Relaxed structures from a DFT study of Y in place of Zr at the 180° domain wall on (010) in polar orthorhombic (Pca21) ZrO2

They can include metastable forms and reference structures, such as a clean host or a free molecule. Learned potentials proposed many of the starting structures, and made any amorphous part.

The defect with the wall at one place (O176YZr87, charge -1), relaxed in r2SCAN+rVV10:
264
Lattice="5.0826 5.2714 0 -5.0826 5.2714 0 0.0003 -0.0006 55.8337" pbc="T T T"
O -1.297 1.56 0.064
O -3.84 6.333 0.068
O 1.243 6.332 0.068
O -1.297 6.832 0.064
Zr 0.012 2.648 1.258
Zr -2.522 5.254 1.259
Zr 2.561 5.254 1.259
Zr 0.012 7.919 1.258
O 1.283 1.64 2.532
O -1.264 3.672 2.533
O -3.807 4.24 2.532
O 1.276 4.24 2.532
O -1.257 6.272 2.529
O 3.826 6.272 2.529
O 1.283 6.912 2.532
O -1.265 8.944 2.533
Zr -2.547 2.661 3.813
Zr 2.536 2.661 3.813
Zr 0.002 5.263 3.814
Zr 0.002 10.534 3.814
O -1.228 1.579 4.996
O -3.77 6.353 5
O 1.312 6.353 5
O -1.228 6.85 4.996
O 1.38 3.759 5.141
O -1.161 4.175 5.145
O 3.922 4.175 5.145
O 1.38 9.03 5.141
Zr 0.094 2.541 6.294
Zr -2.443 5.397 6.294
Zr 2.639 5.397 6.294
Zr 0.094 7.812 6.294
O -0.71 0.767 7.319
O 1.833 1.906 7.318
O -0.71 6.038 7.319
O 1.832 7.177 7.318
O -0.768 3.423 7.901
O -3.31 4.522 7.901
O 1.773 4.522 7.901
O -0.768 8.694 7.901
Zr -2.505 2.799 8.975
Zr 2.577 2.799 8.975
Zr 0.037 5.147 8.977
Zr 0.037 10.418 8.977
O -1.207 1.461 9.972
O -3.748 6.487 9.972
O 1.334 6.487 9.972
O -1.207 6.732 9.972
O 1.322 3.862 10.323
O -1.22 4.086 10.323
O 3.863 4.086 10.323
O 1.322 9.134 10.323
Zr 0.054 2.501 11.352
Zr 2.595 5.45 11.351
Zr -2.487 5.45 11.351
Zr 0.054 7.772 11.351
O -0.658 0.724 12.333
O 1.884 1.958 12.333
O -0.658 5.995 12.334
O 1.884 7.229 12.333
O -0.673 3.369 13.025
O -3.215 4.585 13.025
O 1.867 4.585 13.025
O -0.673 8.641 13.025
Zr -2.497 2.818 14.051
Zr 2.586 2.818 14.051
Zr 0.045 5.138 14.052
Zr 0.045 10.41 14.052
O -1.207 1.447 15.019
O -3.749 6.511 15.019
O 1.334 6.511 15.02
O -1.207 6.719 15.02
O 1.318 3.88 15.397
O -1.224 4.079 15.397
O 3.859 4.079 15.396
O 1.318 9.151 15.397
Zr 0.049 2.502 16.415
Zr -2.492 5.459 16.414
Zr 2.591 5.458 16.414
Zr 0.049 7.774 16.415
O -0.659 0.728 17.39
O 1.882 1.962 17.391
O -0.66 6 17.392
O 1.881 7.233 17.392
O -0.669 3.374 18.082
O -3.211 4.591 18.083
O 1.872 4.59 18.083
O -0.669 8.645 18.082
Zr -2.49 2.818 19.115
Zr 2.593 2.818 19.115
Zr 0.053 5.147 19.116
Zr 0.052 10.42 19.116
O -1.199 1.465 20.088
O -3.739 6.504 20.094
O 1.344 6.501 20.096
O -1.197 6.736 20.094
O 1.319 3.865 20.447
O -1.223 4.102 20.443
O 3.859 4.1 20.441
O 1.318 9.137 20.445
Zr 0.041 2.521 21.492
Zr -2.495 5.447 21.492
Zr 2.586 5.441 21.494
Zr 0.043 7.793 21.492
O -0.732 0.78 22.493
O 1.799 1.917 22.515
O -0.737 6.057 22.517
O 1.8 7.184 22.514
O -0.728 3.432 23.099
O -3.26 4.555 23.098
O 1.817 4.56 23.113
O -0.735 8.697 23.094
Zr -2.453 2.769 24.17
Zr 2.635 2.765 24.18
Zr -5 5.192 24.173
Zr 0.083 5.187 24.187
O -1.09 1.56 25.206
O -3.653 6.389 25.278
O 1.422 6.401 25.305
O -1.108 6.823 25.26
O 1.265 3.719 25.411
O 3.812 4.223 25.426
O 1.246 8.991 25.381
O -1.269 4.207 25.451
Zr -0.013 2.633 26.665
Zr -2.557 5.297 26.666
Zr 2.524 5.28 26.664
Zr 0.008 7.911 26.676
O -3.73 4.146 27.846
O 3.741 6.44 27.812
O 1.288 1.595 27.898
O 1.274 4.255 27.895
O -1.282 6.333 27.906
O -1.293 8.932 27.892
O -1.2 3.702 27.966
O 1.21 6.832 27.978
Y 0 0.036 29.196
Zr -2.516 2.632 29.163
Zr 0.008 5.292 29.201
Zr -2.519 7.885 29.227
O 1.214 3.743 30.357
O 3.731 4.09 30.438
O -1.289 4.174 30.417
O 1.281 8.967 30.415
O -1.386 1.511 30.546
O -1.325 6.744 30.505
O 1.168 6.374 30.586
O -3.842 6.489 30.661
Zr -0.068 2.727 31.659
Zr -2.626 5.138 31.669
Zr 2.458 5.129 31.666
Zr -0.07 7.994 31.655
O -1.823 3.346 32.737
O 0.724 4.496 32.727
O -1.822 8.605 32.746
O 0.705 9.785 32.717
O -1.808 5.987 33.336
O 3.269 5.981 33.338
O 0.729 7.136 33.34
O 0.704 1.879 33.374
Zr 2.504 7.732 34.349
Zr -0.043 0.123 34.355
Zr -0.04 5.393 34.351
Zr -2.589 7.733 34.357
O 1.226 3.818 35.398
O -1.313 4.04 35.396
O 3.767 4.041 35.401
O 1.227 9.086 35.389
O -1.34 1.401 35.753
O -3.882 6.447 35.765
O 1.2 6.449 35.753
O -1.339 6.673 35.751
Zr -0.049 2.762 36.725
Zr -2.588 5.088 36.726
Zr 2.492 5.091 36.727
Zr -0.048 8.035 36.722
O -1.873 3.314 37.757
O 0.668 4.535 37.76
O -1.873 8.587 37.758
O 0.67 9.805 37.758
O 0.655 1.911 38.457
O -1.885 5.943 38.455
O 3.199 5.943 38.456
O 0.658 7.181 38.453
Zr -0.047 0.135 39.426
Zr -0.047 5.407 39.427
Zr -2.589 7.72 39.427
Zr 2.493 7.719 39.427
O 1.226 3.831 40.444
O -1.315 4.025 40.443
O 3.767 4.026 40.444
O 1.226 9.102 40.444
O -1.333 1.393 40.826
O -3.874 6.463 40.826
O 1.208 6.463 40.825
O -1.333 6.665 40.825
Zr -0.044 2.771 41.787
Zr -2.585 5.087 41.788
Zr 2.497 5.087 41.788
Zr -0.045 8.043 41.788
O -1.878 3.315 42.809
O 0.662 4.545 42.809
O -1.879 8.587 42.809
O 0.662 9.816 42.809
O 0.652 1.918 43.516
O -1.89 5.944 43.516
O 3.193 5.943 43.516
O 0.652 7.19 43.516
Zr -0.046 0.14 44.49
Zr -0.046 5.412 44.49
Zr -2.588 7.723 44.491
Zr 2.495 7.723 44.491
O 1.226 3.835 45.499
O -1.316 4.03 45.499
O 3.767 4.03 45.499
O 1.226 9.107 45.499
O -1.327 1.399 45.881
O -3.869 6.467 45.881
O 1.214 6.467 45.881
O -1.327 6.67 45.881
Zr -0.04 2.775 46.851
Zr -2.581 5.093 46.852
Zr 2.502 5.093 46.852
Zr -0.04 8.046 46.851
O -1.865 3.325 47.871
O 0.675 4.545 47.871
O -1.865 8.596 47.871
O 0.675 9.816 47.871
O 0.663 1.917 48.565
O -1.879 5.954 48.566
O 3.204 5.954 48.566
O 0.663 7.189 48.565
Zr -0.047 0.14 49.552
Zr -0.047 5.411 49.552
Zr -2.589 7.733 49.553
Zr 2.494 7.733 49.553
O 1.224 3.826 50.574
O -1.317 4.05 50.574
O 3.765 4.05 50.574
O 1.224 9.097 50.574
O -1.325 1.424 50.925
O -3.867 6.452 50.926
O 1.216 6.452 50.926
O -1.325 6.695 50.926
Zr -0.03 2.765 51.927
Zr -2.57 5.113 51.928
Zr 2.512 5.113 51.928
Zr -0.03 8.037 51.927
O -1.77 3.387 52.995
O -4.312 4.492 52.995
O 0.771 4.492 52.995
O -1.77 8.659 52.995
O 0.72 1.874 53.58
O -1.822 6.006 53.581
O 3.261 6.006 53.581
O 0.72 7.145 53.58
Zr -0.083 0.099 54.61
Zr -0.083 5.371 54.61
Zr -2.628 7.787 54.61
Zr 2.454 7.787 54.61
O 1.166 3.736 55.752
O -1.375 4.155 55.756
O 3.708 4.155 55.755
O 1.166 9.007 55.752

The defect with the wall at one place (O176YZr87, charge -1), relaxed in r2SCAN+rVV10:
264
Lattice="5.0826 5.2714 0 -5.0826 5.2714 0 0.0003 -0.0006 55.8337" pbc="T T T"
O -1.346 1.569 0.077
O -3.887 6.345 0.077
O 1.196 6.345 0.077
O -1.346 6.841 0.077
Zr -0.034 2.656 1.262
Zr -2.577 5.256 1.262
Zr 2.506 5.256 1.262
Zr -0.034 7.928 1.262
O 1.22 1.639 2.543
O -1.317 3.669 2.542
O -3.858 4.24 2.542
O 1.225 4.24 2.542
O -1.322 6.27 2.544
O 3.761 6.27 2.544
O 1.22 6.91 2.543
O -1.317 8.941 2.542
Zr 2.483 2.652 3.817
Zr -0.06 5.255 3.817
Zr 5.022 5.254 3.817
Zr 2.483 7.923 3.817
O -1.291 1.565 5.008
O -3.832 6.34 5.007
O 1.25 6.34 5.007
O -1.291 6.836 5.008
O 1.326 3.744 5.154
O -1.216 4.161 5.153
O 3.867 4.161 5.153
O 1.326 9.015 5.154
Zr 0.036 2.524 6.298
Zr -2.507 5.379 6.298
Zr 2.576 5.379 6.298
Zr 0.036 7.796 6.298
O 1.771 1.885 7.326
O -0.771 6.017 7.326
O 4.312 6.017 7.326
O 1.771 7.156 7.326
O -0.827 3.398 7.91
O -3.368 4.503 7.91
O 1.714 4.503 7.91
O -0.827 8.67 7.91
Zr -2.569 2.777 8.98
Zr 2.513 2.777 8.98
Zr -0.028 5.124 8.979
Zr -0.028 10.395 8.979
O -1.275 1.435 9.979
O -3.816 6.465 9.979
O 1.266 6.465 9.979
O -1.275 6.707 9.979
O 1.257 3.839 10.332
O -1.284 4.062 10.332
O 3.798 4.062 10.332
O 1.257 9.11 10.332
Zr -0.014 2.476 11.353
Zr -2.556 5.424 11.353
Zr 2.527 5.424 11.353
Zr -0.014 7.747 11.353
O 1.816 1.931 12.338
O -0.726 5.968 12.338
O 4.357 5.968 12.338
O 1.816 7.203 12.338
O -0.742 3.339 13.033
O -3.283 4.56 13.033
O 1.8 4.56 13.033
O -0.742 8.611 13.033
Zr -2.57 2.791 14.054
Zr 2.513 2.791 14.054
Zr -0.029 5.108 14.053
Zr -0.029 10.379 14.053
O -1.284 1.414 15.022
O -3.825 6.484 15.022
O 1.257 6.484 15.022
O -1.284 6.686 15.022
O 1.244 3.852 15.404
O -1.297 4.046 15.404
O 3.785 4.046 15.404
O 1.244 9.124 15.404
Zr -0.027 2.469 16.413
Zr -2.568 5.429 16.413
Zr 2.515 5.429 16.413
Zr -0.026 7.74 16.413
O 1.817 1.936 17.385
O -0.725 5.962 17.387
O 4.359 5.961 17.385
O 1.817 7.208 17.386
O -0.74 3.333 18.093
O -3.281 4.564 18.094
O 1.802 4.563 18.093
O -0.738 8.604 18.094
Zr -2.578 2.792 19.116
Zr 2.505 2.791 19.116
Zr -0.036 5.105 19.115
Zr -0.036 10.378 19.116
O -1.291 1.413 20.07
O -3.83 6.485 20.074
O 1.251 6.485 20.073
O -1.291 6.683 20.077
O 1.233 3.852 20.459
O -1.309 4.045 20.458
O 3.773 4.043 20.456
O 1.233 9.126 20.462
Zr -0.037 2.467 21.474
Zr -2.576 5.429 21.477
Zr 2.507 5.428 21.473
Zr -0.036 7.739 21.474
O 1.802 1.935 22.445
O -0.736 5.964 22.448
O 4.355 5.955 22.427
O 1.807 7.207 22.437
O -0.757 3.342 23.14
O 1.786 4.563 23.145
O -0.75 8.607 23.144
O -3.29 4.57 23.154
Zr -2.594 2.789 24.173
Zr 2.5 2.789 24.178
Zr -0.043 5.1 24.18
Zr -0.048 10.384 24.176
O -1.305 1.413 25.082
O 1.238 6.483 25.14
O -1.305 6.68 25.143
O -3.845 6.486 25.162
O 1.227 3.832 25.51
O -1.313 4.031 25.522
O 3.761 4.052 25.496
O 1.221 9.116 25.52
Zr -0.059 2.456 26.537
Zr -2.579 5.41 26.542
Zr 2.484 5.424 26.536
Zr -0.055 7.745 26.548
O -0.783 5.961 27.525
O 4.196 6.048 27.465
O 1.681 1.816 27.637
O 1.692 7.139 27.593
O -0.706 3.319 28.242
O -3.173 4.459 28.176
O 1.779 4.513 28.193
O -0.833 8.589 28.158
Zr -2.504 2.745 29.234
Zr 0.022 5.148 29.217
Y 0.059 10.466 29.214
Zr 2.547 2.763 29.256
O 1.333 6.407 30.341
O -1.176 6.749 30.309
O -1.241 1.53 30.449
O 1.222 3.784 30.528
O -1.278 4.179 30.537
O -3.697 6.502 30.485
O 3.75 4.099 30.602
O 1.301 8.989 30.581
Zr -0.001 2.605 31.706
Zr -2.554 5.305 31.696
Zr 2.52 5.345 31.668
Zr -0.047 7.86 31.657
O 1.394 4.288 33.038
O -1.268 6.316 32.967
O 3.793 6.298 33.024
O 1.265 6.894 32.977
O 1.238 1.626 33.072
O -1.156 3.641 33.055
O -3.67 4.311 33.086
O -1.104 8.89 33.104
Zr -2.52 2.644 34.239
Zr 0.034 5.277 34.235
Zr -5.049 5.287 34.258
Zr -2.498 7.932 34.253
O 1.269 3.714 35.483
O -1.267 4.222 35.488
O 3.811 4.23 35.515
O 1.27 8.973 35.503
O -1.417 1.557 35.644
O 1.132 6.378 35.618
O -1.406 6.815 35.625
O -3.962 6.376 35.685
Zr -0.079 2.748 36.734
Zr -2.623 5.166 36.74
Zr 2.451 5.185 36.74
Zr -0.09 8.022 36.74
O -1.806 3.396 37.813
O 3.267 3.395 37.813
O -4.346 4.516 37.825
O 0.729 4.526 37.807
O 0.737 1.892 38.411
O -1.793 6.038 38.395
O 3.288 6.033 38.402
O 0.753 7.15 38.388
Zr -0.042 0.151 39.423
Zr -0.044 5.42 39.42
Zr -2.587 7.771 39.422
Zr 2.499 7.772 39.42
O 1.219 3.843 40.468
O -1.321 4.08 40.467
O 3.761 4.079 40.469
O 1.22 9.11 40.471
O -1.347 1.442 40.821
O -3.886 6.479 40.823
O 1.195 6.479 40.815
O -1.345 6.711 40.816
Zr -0.056 2.796 41.798
Zr -2.597 5.123 41.799
Zr 2.484 5.126 41.797
Zr -0.057 8.066 41.798
O -1.878 3.351 42.83
O 3.202 3.351 42.829
O 0.662 4.569 42.829
O 0.663 9.84 42.83
O 0.65 1.941 43.522
O -1.89 5.98 43.521
O 3.192 5.979 43.521
O 0.652 7.211 43.52
Zr -0.06 0.166 44.498
Zr -0.059 5.437 44.498
Zr -2.601 7.754 44.498
Zr 2.482 7.753 44.498
O 1.211 3.859 45.515
O -1.33 4.059 45.515
O 3.752 4.059 45.515
O 1.211 9.13 45.515
O -1.346 1.427 45.893
O -3.887 6.492 45.892
O 1.195 6.491 45.892
O -1.346 6.698 45.892
Zr -0.059 2.799 46.86
Zr -2.6 5.119 46.86
Zr 2.482 5.119 46.86
Zr -0.059 8.071 46.86
O -1.885 3.35 47.886
O 3.198 3.35 47.886
O 0.657 4.567 47.886
O 0.657 9.839 47.886
O 0.639 1.94 48.578
O -1.902 5.978 48.578
O 3.18 5.978 48.578
O 0.639 7.211 48.578
Zr -0.074 0.161 49.56
Zr -0.074 5.432 49.56
Zr -2.616 7.756 49.56
Zr 2.467 7.756 49.56
O 1.197 3.846 50.587
O -1.344 4.07 50.587
O 3.738 4.07 50.587
O 1.197 9.118 50.587
O -1.357 1.444 50.939
O -3.898 6.472 50.939
O 1.184 6.472 50.939
O -1.357 6.715 50.939
Zr -0.061 2.785 51.934
Zr -2.603 5.131 51.934
Zr 2.48 5.131 51.934
Zr -0.061 8.056 51.934
O -1.802 3.407 53.009
O 3.28 3.407 53.009
O -4.344 4.509 53.009
O 0.739 4.509 53.009
O 0.678 1.891 53.592
O -1.863 6.024 53.592
O 3.22 6.024 53.592
O 0.678 7.163 53.592
Zr 2.414 2.53 54.616
Zr -0.128 5.384 54.616
Zr 4.955 5.384 54.616
Zr 2.414 7.801 54.616
O 1.127 3.749 55.766
O -1.414 4.164 55.766
O 3.668 4.164 55.766
O 1.127 9.02 55.766

The defect with the wall at one place (O176YZr87, charge -1), relaxed in r2SCAN+rVV10:
264
Lattice="5.0826 5.2714 0 -5.0826 5.2714 0 0.0003 -0.0006 55.8337" pbc="T T T"
O -1.338 1.569 0.076
O -3.879 6.344 0.075
O 1.203 6.344 0.075
O -1.338 6.84 0.076
Zr -0.028 2.656 1.262
Zr -2.57 5.256 1.262
Zr 2.513 5.256 1.262
Zr -0.028 7.927 1.262
O 1.227 1.639 2.542
O -1.31 3.669 2.542
O -3.852 4.241 2.542
O 1.231 4.241 2.542
O -1.315 6.271 2.542
O 3.768 6.271 2.542
O 1.227 6.911 2.542
O -1.311 8.941 2.542
Zr 2.487 2.654 3.817
Zr -0.055 5.255 3.817
Zr 5.028 5.255 3.817
Zr 2.487 7.925 3.817
O -1.286 1.567 5.007
O -3.827 6.342 5.007
O 1.255 6.342 5.007
O -1.286 6.838 5.007
O 1.33 3.745 5.152
O -1.212 4.163 5.152
O 3.871 4.163 5.152
O 1.33 9.017 5.152
Zr 0.039 2.527 6.298
Zr -2.503 5.381 6.298
Zr 2.58 5.381 6.298
Zr 0.039 7.798 6.298
O 1.774 1.887 7.325
O -0.767 6.02 7.325
O 4.315 6.02 7.325
O 1.774 7.158 7.325
O -0.826 3.401 7.909
O -3.367 4.505 7.909
O 1.716 4.506 7.909
O -0.825 8.673 7.909
Zr -2.568 2.78 8.98
Zr 2.515 2.78 8.98
Zr -0.026 5.126 8.979
Zr -0.026 10.398 8.979
O -1.274 1.438 9.979
O -3.815 6.468 9.978
O 1.268 6.468 9.979
O -1.274 6.71 9.979
O 1.258 3.842 10.331
O -1.283 4.065 10.331
O 3.799 4.065 10.331
O 1.258 9.113 10.331
Zr -0.014 2.479 11.353
Zr -2.555 5.427 11.353
Zr 2.528 5.427 11.353
Zr -0.014 7.75 11.353
O 1.816 1.935 12.338
O -0.726 5.971 12.338
O 4.357 5.971 12.338
O 1.816 7.206 12.338
O -0.743 3.343 13.033
O -3.284 4.563 13.033
O 1.799 4.563 13.033
O -0.742 8.614 13.033
Zr -2.571 2.795 14.054
Zr 2.511 2.794 14.054
Zr -0.03 5.111 14.054
Zr -0.03 10.383 14.054
O -1.286 1.418 15.022
O -3.827 6.488 15.021
O 1.255 6.488 15.022
O -1.286 6.689 15.022
O 1.242 3.856 15.404
O -1.299 4.05 15.404
O 3.783 4.05 15.404
O 1.242 9.127 15.404
Zr -0.029 2.473 16.413
Zr -2.57 5.433 16.413
Zr 2.513 5.433 16.414
Zr -0.029 7.744 16.414
O 1.814 1.941 17.384
O -0.728 5.965 17.386
O 4.356 5.964 17.385
O 1.814 7.212 17.385
O -0.743 3.337 18.094
O -3.285 4.569 18.094
O 1.798 4.568 18.094
O -0.742 8.608 18.095
Zr -2.583 2.797 19.117
Zr 2.5 2.795 19.116
Zr -0.042 5.109 19.116
Zr -0.041 10.381 19.117
O -1.297 1.415 20.069
O -3.836 6.491 20.071
O 1.245 6.49 20.072
O -1.296 6.685 20.075
O 1.227 3.859 20.46
O -1.315 4.048 20.459
O 3.768 4.045 20.458
O 1.227 9.131 20.463
Zr -0.042 2.47 21.474
Zr -2.583 5.435 21.477
Zr 2.502 5.433 21.473
Zr -0.041 7.742 21.474
O 1.806 1.945 22.435
O -0.736 5.964 22.443
O 4.357 5.954 22.421
O 1.808 7.216 22.432
O -0.76 3.342 23.145
O -3.295 4.578 23.158
O 1.784 4.57 23.15
O -0.752 8.606 23.15
Zr -2.609 2.801 24.174
Zr 2.485 2.797 24.179
Zr -0.056 5.101 24.181
Zr -0.064 10.384 24.179
O -1.326 1.408 25.064
O -3.86 6.504 25.134
O 1.223 6.5 25.124
O -1.32 6.673 25.133
O 1.216 3.858 25.52
O -1.327 4.022 25.527
O 3.747 4.036 25.505
O 1.209 9.141 25.535
Zr -0.065 2.451 26.523
Zr -2.585 5.432 26.532
Zr 2.481 5.441 26.527
Zr -0.059 7.736 26.537
O 4.274 5.99 27.39
O -0.717 5.92 27.477
O 1.77 7.201 27.528
O 1.754 1.889 27.552
O -3.139 4.53 28.223
O 1.813 4.567 28.241
O -0.803 8.534 28.197
O -0.681 3.283 28.274
Zr -2.56 2.79 29.244
Zr -0.035 5.107 29.225
Y -0.014 10.413 29.213
Zr 2.499 2.796 29.255
O 1.243 6.486 30.245
O -1.277 6.664 30.226
O -1.324 1.464 30.326
O -3.786 6.56 30.329
O 1.231 3.879 30.616
O -1.277 4.077 30.615
O 3.748 3.989 30.686
O 1.294 9.089 30.653
Zr -0.024 2.501 31.612
Zr -2.568 5.423 31.602
Zr 2.51 5.422 31.596
Zr -0.038 7.761 31.587
O 1.691 1.854 32.748
O -0.839 6.048 32.692
O 4.246 6.039 32.709
O 1.693 7.122 32.713
O -0.751 3.393 33.289
O -3.275 4.526 33.295
O 1.795 4.519 33.282
O -0.72 8.645 33.308
Zr -2.487 2.746 34.277
Zr 2.614 2.754 34.285
Zr 0.064 5.165 34.276
Zr 0.071 10.436 34.279
O -1.218 1.528 35.466
O -3.76 6.387 35.486
O 1.325 6.388 35.467
O -1.214 6.792 35.47
O 1.31 3.716 35.612
O -1.228 4.203 35.613
O 3.854 4.206 35.618
O 1.313 8.982 35.618
Zr -0.009 2.605 36.751
Zr -2.547 5.303 36.757
Zr 2.531 5.31 36.754
Zr -0.011 7.879 36.756
O 1.255 1.613 38.082
O -1.195 3.634 38.097
O -3.735 4.282 38.102
O 1.348 4.283 38.099
O -1.283 6.306 38.075
O 3.8 6.306 38.073
O 1.259 6.882 38.072
O -1.193 8.905 38.101
Zr -2.517 2.637 39.311
Zr -5.059 5.282 39.313
Zr 0.025 5.279 39.312
Zr -2.517 7.907 39.313
O 1.263 3.703 40.547
O -1.278 4.212 40.546
O 3.805 4.213 40.548
O 1.264 8.975 40.548
O -1.41 1.541 40.697
O -3.953 6.374 40.703
O 1.131 6.375 40.697
O -1.411 6.812 40.699
Zr -0.086 2.745 41.8
Zr -2.628 5.168 41.801
Zr 2.454 5.169 41.8
Zr -0.087 8.018 41.8
O -1.814 3.393 42.867
O 3.269 3.394 42.867
O -4.354 4.52 42.868
O 0.727 4.521 42.867
O 0.748 1.881 43.453
O -1.793 6.033 43.452
O 3.29 6.034 43.451
O 0.749 7.152 43.451
Zr -0.043 0.146 44.483
Zr -0.043 5.417 44.483
Zr -2.585 7.768 44.483
Zr 2.498 7.768 44.483
O 1.217 3.836 45.523
O -1.325 4.078 45.523
O 3.758 4.078 45.523
O 1.217 9.107 45.523
O -1.343 1.439 45.87
O -3.884 6.475 45.871
O 1.199 6.475 45.87
O -1.343 6.711 45.87
Zr -0.056 2.791 46.861
Zr -2.597 5.123 46.861
Zr 2.485 5.123 46.86
Zr -0.056 8.062 46.861
O -1.868 3.353 47.891
O 3.215 3.353 47.891
O 0.673 4.56 47.891
O 0.673 9.832 47.891
O 0.66 1.93 48.568
O -1.881 5.983 48.568
O 3.202 5.983 48.568
O 0.66 7.202 48.567
Zr -0.064 0.157 49.558
Zr -0.064 5.428 49.558
Zr -2.606 7.756 49.558
Zr 2.477 7.756 49.558
O 1.205 3.842 50.587
O -1.337 4.071 50.587
O 3.746 4.071 50.587
O 1.205 9.113 50.587
O -1.349 1.444 50.935
O -3.89 6.468 50.935
O 1.193 6.468 50.935
O -1.349 6.716 50.935
Zr -0.054 2.782 51.934
Zr -2.595 5.13 51.934
Zr 2.488 5.13 51.934
Zr -0.053 8.053 51.934
O -1.791 3.407 53.009
O -4.333 4.506 53.009
O 0.75 4.506 53.009
O -1.791 8.678 53.009
O 0.689 1.888 53.589
O -1.852 6.024 53.589
O 3.231 6.024 53.589
O 0.689 7.159 53.589
Zr 2.422 2.529 54.615
Zr -0.119 5.382 54.615
Zr 4.963 5.382 54.615
Zr 2.422 7.801 54.615
O 1.134 3.747 55.766
O -1.407 4.164 55.765
O 3.675 4.164 55.765
O 1.134 9.019 55.766
